Relaxed structures: In0.5625Ga0.4375As/In0.5625Al0.4375As on In0.5Al0.5As(001)

Each layer is strained to the substrate's lattice, and an alloy is one quasirandom cell.

Bulk In0.5625Al0.4375As, strained in its (001) plane (7 Al, 16 As and 9 In atoms), relaxed in r2SCAN+rVV10:
32
Lattice="8.3099 0 0 0 8.3099 0 0 0 11.8299" pbc="T T T"
Al 4.19 4.187 0.787
In 8.275 4.188 0.795
In 4.191 8.273 0.793
In 8.272 8.268 0.799
As 2.177 4.269 2.195
As 6.132 4.156 2.309
As 2.077 8.204 2.336
As 6.229 0 2.449
In 2.092 2.129 3.723
Al 6.216 2.125 3.729
Al 2.093 6.184 3.716
Al 6.216 6.186 3.723
As 4.155 6.131 5.087
As 8.309 6.118 5.062
As 4.265 2.175 5.201
As 8.2 2.183 5.174
Al 4.186 4.189 6.6
Al 8.278 4.187 6.595
In 4.19 8.274 6.6
In 8.27 8.273 6.597
As 2.079 4.159 7.903
As 6.231 4.271 8.018
As 2.084 0.004 8.106
As 6.22 8.207 8.222
In 2.102 2.141 9.585
In 6.212 2.137 9.585
In 2.1 6.176 9.585
Al 6.215 6.182 9.585
As 8.204 6.218 11.001
As 0.003 2.082 11.118
As 4.268 6.118 11.092
As 4.157 2.184 11.208

A superlattice of the two layers (11 Al, 48 As, 11 Ga and 26 In atoms), relaxed in r2SCAN:
96
Lattice="8.3099 0 0 0 8.3099 0 0 0 35.4884" pbc="T T T"
In 8.281 4.189 0.739
Ga 4.194 4.195 0.76
In 4.188 8.278 0.803
In 8.271 8.266 0.757
As 2.17 4.237 2.164
As 6.15 4.174 2.27
As 2.063 8.215 2.318
As 6.242 8.305 2.425
In 2.09 2.124 3.721
Ga 6.219 2.137 3.71
Ga 2.091 6.172 3.678
Ga 6.219 6.185 3.713
As 0.004 6.128 5.054
As 4.15 6.143 5.075
As 4.266 2.172 5.188
As 8.199 2.181 5.166
Ga 4.189 4.195 6.581
Ga 8.275 4.193 6.576
In 4.19 8.275 6.601
In 8.268 8.274 6.599
As 2.077 4.161 7.897
As 6.233 4.262 8.014
As 2.084 0.01 8.11
As 6.218 8.205 8.226
In 6.217 2.139 9.593
In 2.1 2.152 9.588
In 2.099 6.174 9.583
Ga 6.223 6.171 9.587
As 8.208 6.208 11.017
As 0.006 2.084 11.135
As 4.267 6.114 11.089
As 4.157 2.199 11.209
Ga 4.201 4.196 12.641
In 4.192 8.276 12.599
In 8.267 8.264 12.644
In 8.28 4.186 12.655
As 2.185 4.265 14.061
As 2.099 8.193 14.15
As 6.139 4.153 14.176
As 6.202 0.007 14.264
In 2.118 2.1 15.557
Ga 6.186 2.106 15.602
Ga 2.126 6.2 15.572
Ga 6.193 6.209 15.57
As 8.303 6.219 16.865
As 8.22 2.077 16.971
As 4.172 6.144 17.006
As 4.241 2.162 17.11
Al 4.19 4.184 18.511
In 8.274 4.185 18.499
In 8.269 8.268 18.507
In 4.19 8.275 18.553
As 2.171 4.248 19.916
As 6.137 4.171 20.029
As 2.062 8.217 20.071
As 6.242 8.302 20.185
Al 2.088 6.18 21.434
In 2.087 2.127 21.472
Al 6.219 2.13 21.452
Al 6.219 6.187 21.462
As 0.002 6.115 22.797
As 4.148 6.129 22.816
As 4.271 2.175 22.935
As 8.192 2.184 22.914
Al 4.184 4.189 24.336
Al 8.277 4.187 24.333
In 4.187 8.272 24.338
In 8.268 8.27 24.337
As 2.076 4.16 25.642
As 6.231 4.273 25.756
As 2.081 0.005 25.852
As 6.218 8.205 25.967
In 2.096 2.146 27.331
In 6.215 2.141 27.33
In 2.095 6.174 27.333
Al 6.217 6.178 27.331
As 4.268 6.105 28.833
As 8.2 6.209 28.762
As 0.001 2.086 28.878
As 4.155 2.196 28.949
In 4.189 8.272 30.337
Al 4.189 4.187 30.379
In 8.273 4.186 30.404
In 8.267 8.266 30.388
As 2.183 4.274 31.804
As 6.122 4.152 31.922
As 2.099 8.195 31.897
As 6.198 0.006 32.014
In 2.118 2.107 33.3
Al 6.188 2.106 33.336
Al 2.12 6.204 33.317
Al 6.196 6.208 33.307
As 8.302 6.224 34.59
As 8.216 2.075 34.706
As 4.172 6.153 34.733
As 4.246 2.165 34.846
